Relaxed structures from a DFT study of interstitial H in amorphous In-Ga oxide (In:Ga = 1:5)

They can include metastable forms and reference structures, such as a clean host or a free molecule. Learned potentials proposed many of the starting structures, and made any amorphous part.

A periodic cell (Ga60HIn12O108, charge -1), relaxed in HSE06:
181
Lattice="12.9408 0 0 0 12.9408 0 0 0 12.9408" pbc="T T T"
Ga 6.209 5.362 0.215
In 12.184 8.218 0.193
O 6.063 8.643 0.232
Ga 10.062 1.209 0.406
O 8.3 1.732 0.446
O 5.815 2.02 0.446
O 2.894 2.233 0.39
Ga 5.131 10.318 0.422
Ga 7.868 8.371 0.526
O 8.582 10.025 0.711
In 2.781 0.229 0.824
O 7.604 4.291 0.822
O 1.113 8.514 0.91
O 6.516 11.603 0.852
Ga 5.66 0.261 1.15
O 0.142 3.335 1.075
O 0.03 6.123 1.121
O 11.629 0.606 1.29
Ga 9.434 4.293 1.3
O 10.429 2.782 1.45
O 11.81 10.872 1.377
Ga 1.925 3.387 1.453
O 2.8 5.024 1.512
Ga 1.926 6.817 1.5
O 10.641 8.236 1.51
O 1.398 11.892 1.489
Ga 7.11 2.578 1.777
O 8.059 7.115 1.836
In 2.263 10.007 1.798
O 5.622 5.949 1.896
Ga 12.056 2.229 2.221
O 10.425 5.527 2.216
In 10.013 10.13 2.201
O 4.451 10.444 2.209
Ga 12.691 12.377 2.281
O 4.239 0.169 2.363
O 6.925 0.836 2.557
Ga 4.346 4.795 2.57
O 3.103 8.089 2.64
O 0.56 1.169 2.862
O 5.305 3.231 2.946
Ga 12.239 5.904 2.885
Ga 9.733 7.22 2.888
O 8.319 3.256 3.085
Ga 6.767 6.836 3.176
O 2.14 3.196 3.298
O 1.213 6.537 3.352
O 9.66 11.838 3.406
Ga 4.452 9.039 3.532
Ga 7.965 12.657 3.562
O 6.172 8.478 3.714
O 9.217 8.919 3.719
O 1.343 9.802 3.696
Ga 4.907 11.909 3.688
O 11.236 2.312 4.038
O 11.388 7.192 3.959
O 6.732 11.375 3.961
O 12.767 4.554 4.096
O 3.546 5.318 4.105
O 12.378 11.816 4.062
Ga 1.738 4.832 4.232
Ga 1.572 1.681 4.335
Ga 9.445 2.332 4.294
O 8.565 6.279 4.262
Ga 1.863 8.095 4.272
Ga 4.792 2.191 4.415
O 4.121 10.528 4.65
In 7.388 4.317 4.663
O 6.079 5.853 4.674
In 7.593 9.649 4.812
Ga 1.036 11.244 4.821
O 4.824 0.406 4.929
O 8.556 0.852 4.945
O 1.97 12.866 4.938
Ga 10.752 11.477 4.994
O 3.53 8.169 5.24
Ga 12.105 3.335 5.35
Ga 11.851 8.153 5.431
O 3.211 2.227 5.483
O 6.148 2.859 5.516
O 9.108 3.622 5.557
In 4.31 6.286 5.694
O 0.734 2.506 5.796
O 0.703 7.78 5.768
O 11.54 9.941 5.812
O 9.004 10.857 5.908
Ga 8.935 6.846 5.96
O 2.038 5.012 6.131
Ga 3.31 0.356 6.173
O 7.652 8.097 6.34
O 1.747 10.512 6.307
Ga 3.722 9.958 6.379
O 10.665 12.773 6.395
Ga 8.731 12.598 6.528
H 12.382 5.707 6.699
O 10.481 7.664 6.707
O 6.889 12.861 6.671
Ga 6.736 1.762 6.824
Ga 0.861 6.246 6.918
O 5.743 9.913 6.941
Ga 2.105 3.166 7.024
O 11.343 3.605 6.972
O 3.941 11.825 7.109
Ga 9.487 3.739 7.402
O 9.014 5.629 7.377
Ga 5.697 11.72 7.509
In 10.296 9.67 7.588
O 4.415 6.473 7.701
O 8.018 2.675 7.833
O 2.588 1.186 7.866
O 3.753 3.523 7.927
Ga 6.951 8.852 7.866
O 3.09 9.082 7.938
Ga 1.45 9.938 7.984
Ga 10.847 12.803 8.263
O 5.739 1.781 8.359
O 8.331 9.935 8.406
O 8.955 12.772 8.443
O 0.994 3.601 8.558
Ga 10.116 6.525 8.595
O 1.534 6.787 8.567
O 12.859 9.137 8.569
Ga 12.079 3.882 8.769
Ga 4.493 4.926 8.757
Ga 3.254 7.46 8.919
O 11.046 11.096 8.912
O 11.822 1.136 8.979
O 11.759 5.821 8.995
Ga 4.058 1.903 9.061
O 10.254 3.653 9.171
O 6.304 4.684 9.186
O 1.332 11.399 9.188
O 6.225 11.703 9.231
Ga 2.093 0.092 9.384
Ga 6.911 2.89 9.398
O 6.559 7.803 9.356
O 10.345 8.26 9.404
Ga 8.035 11.505 9.438
In 12.847 7.404 9.775
O 3.882 0.141 9.882
O 8.96 5.957 10.037
Ga 7.131 6.121 9.997
O 3.738 5.882 10.098
In 12.623 10.552 10.219
Ga 1.457 3.173 10.381
O 3.322 2.878 10.505
O 3.589 8.442 10.487
O 1.169 1.249 10.556
Ga 12.245 1.089 10.742
O 12.449 3.432 10.713
O 5.738 2.247 10.85
O 8.167 2.822 10.775
Ga 9.956 3.194 10.895
Ga 9.658 9.175 10.889
Ga 5.265 12.252 10.878
O 8.533 10.61 10.973
In 5.546 8.463 11.129
O 0.727 8.784 11.173
O 7.107 12.823 11.411
O 5.505 10.514 11.486
O 12.322 12.255 11.451
Ga 9.914 6.287 11.585
O 11.738 6.715 11.63
O 10.716 1.697 11.651
O 1.608 4.565 11.694
O 6.499 6.442 11.696
Ga 3.226 5.443 11.815
O 11.2 9.794 11.773
Ga 7.193 1.673 11.914
O 8.981 7.825 12.007
Ga 2.417 8.64 11.964
Ga 4.385 2.634 12.119
O 10.162 4.587 12.302
O 4.669 4.469 12.532
In 12.559 4.72 12.476
Ga 7.964 11.513 12.592
O 4.426 12.863 12.56
O 2.818 6.976 12.724
Ga 11.221 11.506 12.699
O 3.247 9.994 12.881
O 9.616 12.342 12.935

A periodic cell (Ga60HIn12O108, charge +1), relaxed in r2SCAN:
181
Lattice="12.9408 0 0 0 12.9408 0 0 0 12.9408" pbc="T T T"
O 9.594 12.323 0.059
Ga 6.174 5.377 0.208
In 12.199 8.247 0.165
O 6.027 8.642 0.248
Ga 10.029 1.196 0.378
O 8.271 1.747 0.428
O 5.771 1.985 0.414
O 2.903 2.246 0.382
Ga 5.109 10.387 0.353
Ga 7.847 8.355 0.453
O 8.584 9.991 0.67
In 2.762 0.239 0.846
O 7.55 4.284 0.818
O 6.553 11.605 0.866
O 1.096 8.449 1.03
O 0.191 3.308 1.07
O 0.016 6.074 1.128
Ga 5.643 0.238 1.164
O 11.661 0.566 1.201
O 10.48 2.777 1.349
Ga 9.386 4.236 1.297
O 11.818 10.824 1.37
Ga 1.964 3.371 1.514
Ga 1.884 6.747 1.482
O 10.641 8.207 1.481
O 1.39 11.848 1.462
O 2.797 5.032 1.626
Ga 7.056 2.576 1.747
O 8.059 7.103 1.767
In 2.245 9.991 1.797
O 5.567 5.974 1.888
Ga 12.086 2.175 2.148
O 10.392 5.487 2.179
In 9.992 10.108 2.184
O 4.444 10.517 2.156
Ga 12.697 12.338 2.257
O 4.222 0.229 2.413
O 6.888 0.849 2.57
Ga 4.335 4.852 2.722
O 3.187 8.058 2.655
O 0.612 1.114 2.799
Ga 9.711 7.191 2.824
Ga 12.183 5.822 2.851
O 8.359 3.224 3.003
O 5.293 3.251 2.967
Ga 6.777 6.827 3.104
O 2.097 3.177 3.363
O 1.185 6.524 3.433
Ga 4.546 9.102 3.378
O 9.655 11.837 3.388
Ga 7.947 12.646 3.532
O 6.187 8.448 3.727
O 1.29 9.708 3.725
Ga 4.887 11.93 3.707
O 9.245 8.885 3.755
O 11.235 2.17 3.942
O 11.349 7.113 3.937
O 6.717 11.363 3.955
O 12.693 4.492 4.082
O 12.396 11.808 4.052
Ga 9.45 2.287 4.24
O 8.517 6.253 4.19
Ga 1.973 8.045 4.17
Ga 1.582 1.583 4.318
Ga 1.647 4.81 4.314
O 3.473 5.241 4.319
Ga 4.781 2.171 4.419
O 6.038 5.787 4.539
In 7.393 4.271 4.583
O 4.117 10.473 4.604
In 7.581 9.65 4.845
O 8.531 0.841 4.932
Ga 1.013 11.163 4.864
O 4.838 0.386 4.983
Ga 10.764 11.51 4.96
O 1.993 12.763 4.95
Ga 12.111 3.161 5.258
Ga 11.643 8.188 5.328
O 3.403 8.132 5.364
O 3.187 2.185 5.496
O 6.153 2.855 5.502
O 9.145 3.613 5.48
In 4.454 6.387 5.688
O 0.684 2.292 5.803
O 11.592 9.96 5.786
Ga 8.839 6.819 5.897
O 9.047 10.853 5.919
O 0.423 7.582 6.037
Ga 3.311 0.32 6.197
O 1.561 4.859 6.248
O 7.537 8.022 6.319
Ga 3.736 9.882 6.334
O 1.698 10.309 6.324
O 10.685 12.82 6.372
Ga 8.74 12.609 6.515
O 10.34 7.734 6.643
H 0.702 8.36 6.561
O 6.899 12.843 6.671
Ga 6.776 1.751 6.789
O 11.357 3.433 6.892
O 5.798 9.915 6.853
Ga 2.07 3.04 7.028
O 3.901 11.753 7.112
Ga 9.517 3.747 7.335
O 9.071 5.602 7.292
Ga 0.666 6.009 7.338
Ga 5.683 11.701 7.475
In 10.303 9.739 7.571
O 4.446 6.478 7.693
O 8.093 2.645 7.799
O 2.611 1.175 7.883
O 3.715 3.545 7.918
Ga 6.951 8.851 7.865
O 3.229 9.104 7.995
Ga 1.651 10.047 8.128
Ga 10.868 12.842 8.237
O 5.773 1.819 8.322
O 12.019 6.077 8.365
Ga 10.216 6.584 8.42
O 8.354 9.914 8.419
O 8.989 12.779 8.437
Ga 12.059 3.096 8.637
O 0.938 3.48 8.568
O 0.096 9.193 8.606
Ga 4.541 4.922 8.727
O 1.6 6.758 8.726
Ga 3.324 7.457 8.942
O 11.153 11.154 8.861
O 11.859 1.212 8.988
Ga 4.115 1.954 9.073
O 10.375 3.726 9.146
O 6.37 4.703 9.108
O 6.224 11.677 9.196
Ga 6.952 2.912 9.35
O 6.563 7.797 9.343
O 1.429 11.444 9.304
O 10.487 8.283 9.368
Ga 8.032 11.522 9.431
Ga 2.174 0.134 9.459
In 12.839 7.473 9.811
O 3.961 0.198 9.905
O 9.06 6.006 9.9
Ga 7.2 6.126 9.955
O 3.871 5.906 10.102
In 12.657 10.585 10.248
Ga 1.462 3.16 10.417
O 3.325 2.917 10.506
O 3.585 8.452 10.508
O 1.211 1.227 10.607
O 8.174 2.871 10.742
O 5.74 2.296 10.82
O 12.461 3.206 10.816
Ga 9.681 9.184 10.84
Ga 12.276 1.149 10.871
Ga 9.966 3.207 10.864
Ga 5.299 12.237 10.865
O 8.579 10.64 10.951
In 5.556 8.423 11.136
O 0.697 8.805 11.293
O 5.564 10.495 11.447
O 7.116 12.831 11.373
Ga 9.916 6.278 11.523
O 11.766 6.651 11.529
O 12.306 12.289 11.457
O 10.584 1.609 11.567
O 1.565 4.624 11.621
O 6.582 6.428 11.68
Ga 3.214 5.45 11.757
O 11.201 9.815 11.755
Ga 7.191 1.691 11.875
O 8.997 7.825 11.938
Ga 2.432 8.614 11.972
Ga 4.392 2.679 12.117
O 10.157 4.584 12.259
O 4.635 4.498 12.534
In 12.533 4.664 12.483
Ga 7.965 11.502 12.58
O 4.417 12.674 12.625
O 2.786 6.943 12.726
Ga 11.214 11.525 12.716
O 3.238 9.965 12.881

A periodic cell (Ga60HIn12O108, charge +1), relaxed in HSE06:
181
Lattice="12.9408 0 0 0 12.9408 0 0 0 12.9408" pbc="T T T"
O 9.609 12.326 0.035
Ga 6.181 5.372 0.215
In 12.212 8.24 0.153
O 6.045 8.662 0.213
Ga 5.099 10.405 0.323
Ga 10.041 1.196 0.368
O 8.283 1.742 0.411
O 5.779 1.972 0.431
O 2.913 2.233 0.415
Ga 7.854 8.364 0.445
O 8.612 9.99 0.655
O 7.565 4.277 0.81
O 6.569 11.586 0.843
In 2.802 0.23 0.873
O 0.191 3.305 1.083
O 0.016 6.055 1.131
O 1.084 8.439 1.054
Ga 5.672 0.218 1.168
O 11.656 0.572 1.216
O 10.469 2.778 1.348
Ga 9.4 4.248 1.267
O 11.823 10.841 1.359
Ga 1.96 3.362 1.533
Ga 1.869 6.734 1.476
O 10.665 8.207 1.472
O 1.413 11.865 1.483
O 2.794 5.025 1.641
Ga 7.096 2.552 1.73
O 8.058 7.116 1.761
In 2.246 9.989 1.773
O 5.589 5.949 1.907
O 4.439 10.524 2.126
Ga 12.073 2.179 2.155
O 10.389 5.492 2.173
In 10.013 10.1 2.165
Ga 12.704 12.344 2.258
O 4.259 0.216 2.419
O 6.932 0.828 2.546
O 3.219 8.068 2.643
Ga 4.329 4.852 2.733
O 0.585 1.121 2.829
Ga 12.176 5.828 2.849
Ga 9.711 7.195 2.811
O 8.338 3.22 3.017
O 5.276 3.258 3.014
Ga 6.792 6.825 3.114
Ga 4.575 9.126 3.338
O 2.08 3.183 3.382
O 1.2 6.539 3.433
O 9.662 11.806 3.386
Ga 7.968 12.633 3.531
O 6.2 8.454 3.711
O 9.25 8.89 3.724
O 1.335 9.724 3.713
Ga 4.899 11.942 3.731
O 11.217 2.217 3.945
O 11.346 7.12 3.927
O 6.725 11.366 3.962
O 12.405 11.783 4.047
O 12.693 4.522 4.096
Ga 2.013 8.059 4.134
O 8.51 6.258 4.183
Ga 1.56 1.592 4.337
Ga 9.435 2.304 4.254
Ga 1.646 4.827 4.324
O 3.473 5.254 4.33
Ga 4.762 2.191 4.461
In 7.352 4.253 4.574
O 6.051 5.806 4.571
O 4.141 10.464 4.596
In 7.605 9.646 4.812
O 8.553 0.827 4.92
Ga 1.032 11.166 4.852
O 4.817 0.4 4.994
Ga 10.77 11.499 4.955
O 1.983 12.777 4.962
Ga 12.109 3.185 5.258
Ga 11.625 8.172 5.336
O 3.39 8.13 5.377
O 3.168 2.192 5.519
O 6.142 2.853 5.537
O 9.094 3.615 5.493
In 4.454 6.405 5.685
O 0.668 2.305 5.815
O 11.56 9.942 5.783
Ga 8.816 6.811 5.895
O 9.03 10.852 5.91
O 0.384 7.575 6.065
Ga 3.297 0.322 6.209
O 1.542 4.861 6.258
O 7.536 8.042 6.303
Ga 3.738 9.879 6.33
O 1.698 10.318 6.321
O 10.684 12.8 6.362
Ga 8.735 12.604 6.502
O 10.316 7.731 6.64
H 0.677 8.354 6.568
O 6.896 12.86 6.68
Ga 6.768 1.762 6.828
O 11.334 3.436 6.885
O 5.774 9.913 6.881
Ga 2.061 3.048 7.037
O 3.905 11.753 7.101
Ga 9.5 3.757 7.339
O 9.064 5.611 7.296
Ga 0.654 6.027 7.336
Ga 5.683 11.701 7.472
In 10.28 9.74 7.56
O 4.433 6.468 7.686
O 8.085 2.656 7.823
O 2.617 1.166 7.897
O 3.696 3.543 7.944
Ga 6.945 8.85 7.855
O 3.219 9.098 7.992
Ga 1.653 10.05 8.122
Ga 10.87 12.827 8.22
O 5.765 1.844 8.354
O 12.012 6.096 8.369
Ga 10.213 6.597 8.414
O 8.344 9.914 8.405
O 8.997 12.761 8.419
Ga 12.048 3.08 8.619
O 0.923 3.458 8.575
O 0.111 9.193 8.625
Ga 4.542 4.922 8.724
O 1.589 6.76 8.729
O 11.162 11.141 8.834
Ga 3.315 7.448 8.932
O 11.84 1.206 8.98
Ga 4.101 1.955 9.087
O 10.381 3.723 9.145
O 6.366 4.715 9.121
O 6.234 11.704 9.188
O 6.573 7.8 9.341
O 1.43 11.441 9.302
Ga 6.947 2.931 9.372
O 10.473 8.292 9.36
Ga 8.035 11.516 9.415
Ga 2.177 0.125 9.467
In 12.842 7.475 9.811
O 3.959 0.201 9.924
O 9.063 6.014 9.9
Ga 7.205 6.134 9.963
O 3.847 5.886 10.093
In 12.656 10.585 10.234
Ga 1.456 3.147 10.418
O 3.318 2.897 10.53
O 3.601 8.421 10.504
O 1.202 1.22 10.593
O 8.183 2.862 10.743
O 5.746 2.32 10.848
O 12.463 3.199 10.83
Ga 9.688 9.185 10.842
Ga 12.273 1.145 10.857
Ga 9.972 3.205 10.86
O 8.581 10.639 10.938
Ga 5.307 12.238 10.86
In 5.565 8.43 11.122
O 0.699 8.795 11.297
O 5.534 10.491 11.416
O 12.302 12.284 11.438
O 7.11 12.831 11.379
Ga 9.933 6.283 11.511
O 11.777 6.655 11.527
O 10.593 1.614 11.565
O 1.566 4.606 11.626
O 6.577 6.422 11.683
O 11.212 9.815 11.743
Ga 3.209 5.441 11.752
Ga 7.194 1.687 11.871
O 9.007 7.823 11.933
Ga 2.438 8.598 11.953
Ga 4.395 2.686 12.138
O 10.169 4.591 12.249
O 4.631 4.504 12.544
In 12.548 4.649 12.485
Ga 7.983 11.502 12.571
O 4.428 12.637 12.648
O 2.756 6.928 12.717
Ga 11.222 11.52 12.701
O 3.228 9.946 12.868

A periodic cell (Ga60HIn12O108, charge +1), relaxed in r2SCAN:
181
Lattice="12.9408 0 0 0 12.9408 0 0 0 12.9408" pbc="T T T"
O 3.251 10.029 0.017
O 9.558 12.362 0.043
In 12.207 8.25 0.145
Ga 6.167 5.331 0.231
Ga 10.058 1.228 0.327
Ga 7.898 8.408 0.331
O 6.05 8.641 0.26
O 8.266 1.67 0.357
O 5.774 2.073 0.494
O 2.845 2.268 0.453
Ga 5.126 10.293 0.453
O 7.608 4.275 0.724
O 8.507 10.061 0.718
In 2.701 0.242 0.786
O 6.439 11.674 0.792
O 1.132 8.534 0.926
Ga 5.582 0.315 1.141
O 11.661 0.656 1.184
O 0.142 3.445 1.198
Ga 9.45 4.364 1.17
O 0.04 6.167 1.166
O 10.423 2.82 1.322
O 11.749 10.845 1.267
O 10.562 8.244 1.351
O 1.371 11.831 1.442
Ga 1.907 6.808 1.522
Ga 1.922 3.384 1.588
O 2.791 5.045 1.626
O 8.113 7.105 1.587
Ga 7.194 2.516 1.653
In 2.263 9.992 1.89
O 5.66 5.882 2.022
Ga 12.669 12.373 2.141
Ga 12.041 2.233 2.163
O 10.404 5.511 2.238
In 9.963 10.117 2.178
O 4.17 0.093 2.336
O 4.533 10.36 2.278
O 6.873 0.823 2.552
O 0.649 1.205 2.747
Ga 4.26 4.85 2.724
O 3.085 8.053 2.701
Ga 9.736 7.225 2.777
Ga 12.232 5.854 2.884
Ga 6.896 6.954 2.928
O 8.304 3.194 2.956
O 5.294 3.341 3.156
O 2.156 3.25 3.44
O 1.227 6.466 3.421
O 9.62 11.826 3.382
Ga 7.908 12.623 3.542
O 9.052 8.85 3.62
Ga 4.447 8.97 3.589
Ga 4.903 11.838 3.665
O 11.408 7.288 3.792
O 1.242 9.698 3.767
O 11.191 2.219 3.926
O 12.344 11.948 3.935
O 8.23 6.175 4.043
O 6.032 8.132 4.039
O 6.739 11.283 3.964
Ga 9.39 2.303 4.187
O 12.694 4.56 4.177
Ga 1.55 1.591 4.331
Ga 1.841 7.996 4.341
In 7.082 4.138 4.404
Ga 1.722 4.858 4.382
O 3.632 5.383 4.369
Ga 4.72 2.105 4.48
O 4.158 10.466 4.693
Ga 0.838 11.177 4.843
O 4.758 0.302 4.918
O 8.545 0.816 4.912
Ga 10.758 11.608 4.908
O 1.91 12.753 4.942
In 7.588 9.611 4.987
Ga 12.085 3.188 5.247
Ga 11.91 8.26 5.225
O 8.969 3.661 5.341
O 3.453 8.189 5.329
O 3.145 2.13 5.524
O 6.115 2.682 5.53
O 11.752 10.093 5.596
In 4.649 6.534 5.741
O 0.642 2.315 5.815
O 6.447 5.548 5.83
O 0.617 7.596 5.83
Ga 8.135 6.372 5.927
O 9.138 10.823 5.995
Ga 3.264 0.227 6.18
O 1.644 4.862 6.274
Ga 3.482 9.96 6.332
O 1.625 10.494 6.346
O 10.663 12.887 6.36
O 7.917 8.064 6.45
Ga 8.739 12.586 6.521
O 10.742 7.843 6.628
O 6.91 12.832 6.68
Ga 6.763 1.717 6.873
O 11.22 3.29 6.872
O 6.283 9.935 6.908
Ga 2.051 3.036 7.037
Ga 9.408 3.686 7.104
O 3.98 11.692 7.107
Ga 0.76 6.226 7.153
H 11.29 7.22 7.183
O 9.141 5.537 7.251
In 10.611 9.782 7.48
Ga 5.76 11.614 7.476
O 4.285 6.52 7.734
O 2.575 1.106 7.844
O 8.099 2.646 7.827
O 3.684 3.498 7.954
Ga 7.321 8.856 8.016
O 3.063 9.104 7.963
Ga 1.396 9.904 8.046
O 12.039 6.09 8.056
Ga 10.852 12.929 8.223
O 5.786 1.805 8.415
O 8.973 12.814 8.459
Ga 12.069 3.142 8.57
O 0.938 3.416 8.597
O 12.734 9.162 8.553
Ga 4.443 4.95 8.712
Ga 10.21 5.942 8.705
O 1.524 6.83 8.728
O 8.903 9.524 8.738
O 11.253 11.27 8.791
O 11.748 1.333 9.014
Ga 3.246 7.495 8.992
Ga 4.064 1.912 9.053
O 6.269 4.746 9.102
O 10.565 4.053 9.241
O 6.232 11.619 9.221
O 1.387 11.339 9.251
Ga 2.12 0.046 9.392
Ga 6.91 3.011 9.366
O 6.6 7.843 9.399
O 10.541 7.574 9.7
Ga 7.94 11.996 9.741
O 3.922 0.125 9.8
In 12.736 7.413 9.787
Ga 7.069 6.126 10.046
O 8.837 5.697 10.078
O 3.806 5.91 10.132
In 12.639 10.611 10.27
O 3.31 2.814 10.54
Ga 1.462 3.112 10.463
O 3.527 8.507 10.54
Ga 9.506 9.225 10.53
O 1.178 1.14 10.558
O 8.237 2.853 10.65
Ga 12.245 1.185 10.881
O 5.769 2.425 10.882
O 12.525 3.17 10.947
Ga 9.977 3.358 10.898
Ga 5.186 12.228 10.864
O 8.497 10.753 10.977
In 5.496 8.463 11.143
O 0.671 8.846 11.229
O 7.114 12.905 11.273
Ga 9.979 6.466 11.392
O 10.535 1.688 11.524
O 5.483 10.537 11.514
O 12.208 12.313 11.457
O 11.894 6.603 11.64
O 11.059 9.789 11.553
O 1.61 4.599 11.665
O 6.407 6.457 11.731
Ga 7.211 1.772 11.82
Ga 3.227 5.468 11.816
O 8.873 7.921 11.757
Ga 2.372 8.671 12.043
Ga 4.356 2.617 12.161
O 10.185 4.72 12.265
O 4.382 0.111 12.471
In 12.59 4.718 12.522
O 4.609 4.468 12.607
Ga 11.064 11.422 12.588
Ga 7.926 11.53 12.623
O 2.824 6.987 12.765

A periodic cell (Ga60HIn12O108, charge +1), relaxed in HSE06:
181
Lattice="12.9408 0 0 0 12.9408 0 0 0 12.9408" pbc="T T T"
O 3.24 10.009 0.021
O 9.57 12.368 0.002
In 12.223 8.209 0.148
Ga 6.173 5.324 0.231
O 6.07 8.66 0.217
Ga 10.07 1.232 0.314
O 8.28 1.672 0.33
Ga 7.91 8.416 0.324
Ga 5.119 10.288 0.439
O 5.785 2.071 0.513
O 2.852 2.255 0.48
O 7.623 4.28 0.722
O 8.534 10.063 0.712
In 2.737 0.233 0.802
O 6.442 11.659 0.756
O 1.124 8.525 0.945
Ga 5.611 0.306 1.137
Ga 9.466 4.383 1.139
O 11.651 0.665 1.198
O 0.141 3.438 1.197
O 0.04 6.153 1.169
O 10.406 2.825 1.325
O 11.747 10.871 1.267
O 10.593 8.253 1.357
Ga 1.902 6.803 1.529
O 1.394 11.85 1.469
Ga 7.232 2.501 1.634
Ga 1.917 3.376 1.6
O 2.786 5.038 1.642
O 8.114 7.127 1.589
In 2.258 9.987 1.883
O 5.67 5.869 2.028
Ga 12.676 12.387 2.147
Ga 12.025 2.243 2.168
O 10.401 5.524 2.225
In 9.981 10.114 2.171
O 4.206 0.072 2.327
O 4.531 10.352 2.265
O 6.923 0.794 2.516
Ga 4.256 4.86 2.735
O 3.086 8.053 2.704
O 0.615 1.212 2.775
Ga 9.737 7.234 2.773
Ga 12.223 5.861 2.886
Ga 6.903 6.949 2.93
O 8.266 3.182 2.978
O 5.261 3.354 3.206
O 1.223 6.471 3.42
O 9.623 11.801 3.388
O 2.133 3.248 3.452
Ga 7.922 12.607 3.543
O 9.061 8.858 3.609
Ga 4.454 8.973 3.576
Ga 4.909 11.837 3.672
O 11.4 7.283 3.801
O 1.269 9.707 3.769
O 11.167 2.251 3.929
O 12.35 11.932 3.935
O 8.23 6.173 4.04
O 6.05 8.157 4.007
O 6.741 11.286 3.978
Ga 9.369 2.306 4.193
O 12.683 4.572 4.179
Ga 1.524 1.597 4.349
Ga 1.85 7.999 4.334
In 7.053 4.123 4.411
Ga 1.707 4.862 4.381
O 3.612 5.396 4.372
Ga 4.697 2.122 4.519
O 4.156 10.46 4.684
Ga 0.849 11.179 4.838
O 4.73 0.313 4.912
O 8.554 0.8 4.905
Ga 10.762 11.604 4.906
In 7.6 9.604 4.977
O 1.895 12.764 4.958
Ga 12.071 3.203 5.247
Ga 11.906 8.253 5.231
O 8.932 3.654 5.348
O 3.46 8.186 5.328
O 3.121 2.135 5.543
O 6.103 2.68 5.558
O 11.737 10.084 5.59
O 0.622 2.33 5.822
O 6.426 5.567 5.793
In 4.616 6.517 5.757
O 0.618 7.597 5.819
Ga 8.123 6.367 5.915
O 9.132 10.82 5.998
Ga 3.253 0.224 6.186
O 1.633 4.867 6.274
Ga 3.472 9.958 6.322
O 1.621 10.495 6.348
O 7.915 8.058 6.439
O 10.656 12.875 6.357
Ga 8.733 12.579 6.516
O 10.759 7.856 6.649
O 6.909 12.847 6.696
Ga 6.755 1.725 6.903
O 11.202 3.3 6.869
O 6.319 9.943 6.915
Ga 2.041 3.044 7.039
Ga 9.391 3.691 7.099
Ga 0.754 6.236 7.148
O 3.99 11.683 7.089
O 9.136 5.54 7.243
H 11.303 7.236 7.202
In 10.609 9.796 7.467
Ga 5.765 11.608 7.472
O 4.277 6.508 7.742
O 2.581 1.093 7.849
O 8.092 2.656 7.84
O 3.666 3.499 7.97
O 12.04 6.1 8.047
Ga 7.345 8.852 8.01
O 3.06 9.099 7.957
Ga 1.402 9.907 8.051
Ga 10.851 12.924 8.214
O 5.778 1.831 8.438
O 8.977 12.791 8.456
Ga 12.061 3.135 8.559
O 0.928 3.404 8.596
O 12.75 9.164 8.571
Ga 4.435 4.945 8.726
Ga 10.215 5.936 8.694
O 1.513 6.837 8.725
O 8.932 9.494 8.739
O 11.278 11.269 8.763
O 11.729 1.335 9.008
Ga 3.235 7.488 8.991
Ga 4.051 1.91 9.056
O 6.261 4.758 9.113
O 10.578 4.061 9.245
O 6.227 11.638 9.216
O 1.391 11.333 9.259
Ga 2.121 0.038 9.393
Ga 6.905 3.031 9.38
O 6.615 7.851 9.4
O 10.556 7.545 9.713
Ga 7.929 12.004 9.742
O 3.918 0.128 9.807
In 12.737 7.417 9.788
O 8.837 5.701 10.069
O 3.778 5.896 10.132
Ga 7.074 6.133 10.053
In 12.638 10.61 10.263
O 1.173 1.139 10.536
Ga 1.464 3.103 10.46
O 3.533 8.481 10.543
Ga 9.509 9.229 10.537
O 3.311 2.797 10.555
O 8.247 2.848 10.639
Ga 12.247 1.187 10.867
O 5.781 2.451 10.908
Ga 9.982 3.362 10.89
Ga 5.183 12.233 10.863
O 12.537 3.167 10.952
O 8.467 10.74 10.964
In 5.503 8.48 11.12
O 0.666 8.84 11.24
O 7.113 12.909 11.264
Ga 9.994 6.466 11.372
O 12.214 12.313 11.442
O 10.551 1.703 11.522
O 11.059 9.806 11.533
O 5.432 10.537 11.494
O 11.914 6.592 11.641
O 1.618 4.58 11.671
O 6.401 6.452 11.73
Ga 7.222 1.77 11.805
Ga 3.224 5.462 11.822
O 8.894 7.919 11.76
Ga 2.372 8.659 12.038
Ga 4.362 2.616 12.179
O 10.194 4.725 12.248
O 4.392 0.119 12.474
In 12.612 4.709 12.517
O 4.606 4.469 12.617
Ga 11.079 11.425 12.582
Ga 7.944 11.525 12.616
O 2.798 6.975 12.766
